Relaxed structures from a DFT study of the aqueous cleavage of the Si-Si bond of Si(OH)-Si across the dimer of a nine-atom cage cut from Si(100) and capped with H (a cluster model of silicon) by water; 3 further explicit waters

They can include metastable forms and fragments. Learned potentials proposed many of the starting structures.

The reactants' complex (22 H, 5 O and 9 Si atoms, singlet), relaxed in B3LYP-D4 in a continuum of water:
36
pbc="F F F"
O -0.253 -0.037 2.335
Si 0.621 -0.221 0.925
Si 1.74 1.759 0.314
Si 1.98 1.438 -2.003
Si 3.361 -0.422 -2.41
Si 2.581 -2.338 -1.291
Si 2.306 -1.871 0.997
Si 0.339 -2.716 -1.879
Si -0.686 -0.796 -0.986
Si -0.245 0.912 -2.539
O -2.763 2.433 0.616
O -4.157 0.137 1.13
O -2.471 -1.445 2.548
O -1.242 2.461 2.889
H -1.07 -0.614 2.442
H 0.903 2.966 0.562
H 3.033 1.928 1.031
H 2.506 2.637 -2.713
H 4.748 -0.113 -1.962
H 3.411 -0.691 -3.874
H 3.48 -3.495 -1.56
H 3.551 -1.398 1.662
H 1.84 -3.101 1.699
H 0.116 -2.85 -3.344
H -0.153 -3.957 -1.217
H -2.132 -0.977 -0.694
H -0.45 0.485 -3.95
H -1.106 2.103 -2.281
H -2.179 2.405 -0.157
H -2.16 2.514 1.398
H -4.928 0.427 1.641
H -3.663 0.969 0.912
H -2.41 -2.292 2.08
H -3.122 -0.904 2.027
H -0.505 3.09 2.885
H -0.822 1.576 2.766

The products' complex (22 H, 5 O and 9 Si atoms, singlet), relaxed in B3LYP-D4 in a continuum of water:
36
pbc="F F F"
O 1.805 1.388 -2.414
Si 0.78 1.075 -1.156
Si 0.052 3.148 -0.328
Si -1.256 2.878 1.603
Si -0.055 1.686 3.228
Si 0.508 -0.438 2.403
Si 1.872 -0.193 0.509
Si -1.458 -1.652 1.98
Si -3.14 -0.536 0.769
Si -3.29 1.77 1.212
O 2.152 -2.998 -2.425
O -0.588 0.284 -1.632
O -0.483 -2.388 -1.82
O 3.31 -0.641 -3.328
H 2.358 0.64 -2.771
H 1.228 3.995 0.022
H -0.735 3.875 -1.366
H -1.59 4.23 2.144
H -0.882 1.549 4.461
H 1.184 2.428 3.595
H 1.262 -1.182 3.456
H 2.274 -1.537 0.008
H 3.116 0.513 0.931
H -2.037 -2.03 3.301
H -1.123 -2.921 1.27
H -4.443 -1.146 1.168
H -4.031 2.434 0.102
H -4.112 1.929 2.447
H 2.618 -3.245 -1.609
H 2.263 -3.759 -3.017
H -2.977 -0.775 -0.685
H -0.57 -0.71 -1.689
H 0.446 -2.651 -2.019
H -0.704 -2.847 -0.995
H 2.91 -1.5 -3.056
H 3.336 -0.67 -4.297

An intermediate (22 H, 5 O and 9 Si atoms, singlet), relaxed in B3LYP-D4 in a continuum of water:
36
pbc="F F F"
O 0.536 -1.826 -0.472
Si -0.861 -1.468 0.385
Si -0.482 0.31 1.879
Si -0.342 2.354 0.733
Si -2.43 2.645 -0.3
Si -2.648 1.071 -2.027
Si -2.663 -1.088 -1.092
Si -0.842 1.349 -3.508
Si 1.129 0.629 -2.446
Si 1.368 2.376 -0.885
O 2.621 -2.326 0.976
O -1.104 -2.805 1.362
O 3.571 -0.026 1.65
O 1.22 -3.415 2.833
H 0.797 -1.156 -1.198
H -1.627 0.362 2.835
H 0.75 0.033 2.672
H -0.151 3.43 1.754
H -3.532 2.518 0.697
H -2.523 4.015 -0.883
H -3.973 1.264 -2.693
H -3.914 -1.274 -0.3
H -2.65 -2.132 -2.157
H -1.156 0.505 -4.706
H -0.939 2.759 -4.009
H 2.162 1.072 -3.465
H 2.642 2.216 -0.104
H 1.426 3.792 -1.376
H 2.163 -2.755 1.791
H 2.999 -1.416 1.257
H -1.438 -3.623 0.96
H 1.851 -2.134 0.333
H 3.404 0.634 0.954
H 3.086 0.309 2.423
H 0.328 -3.259 2.445
H 1.219 -2.942 3.68

A reactant or product on its own (16 H, 2 O and 9 Si atoms, singlet), relaxed in B3LYP-D4 in a continuum of water:
27
pbc="F F F"
O 2.281 -1.436 -0.066
Si 2.35 0.038 0.697
O 3.906 0.412 1.154
Si 1.749 1.795 -0.753
Si -0.556 1.901 -1.201
Si -1.304 0.216 -2.653
Si -1.067 -1.945 -1.765
Si -1.863 -2.096 0.444
Si -1.325 -0.293 1.856
Si -1.791 1.745 0.788
Si 0.92 -0.259 2.539
H 2.621 -1.52 -0.97
H 4.341 -0.142 1.822
H 2.508 1.659 -2.03
H 2.151 3.082 -0.119
H -0.832 3.219 -1.847
H -2.752 0.455 -2.913
H -0.591 0.303 -3.958
H 0.358 -2.356 -1.836
H -1.851 -2.898 -2.602
H -3.351 -2.157 0.371
H -1.396 -3.372 1.058
H -2.183 -0.415 3.072
H -1.451 2.873 1.7
H -3.244 1.836 0.471
H 1.273 -1.52 3.252
H 1.1 0.874 3.489
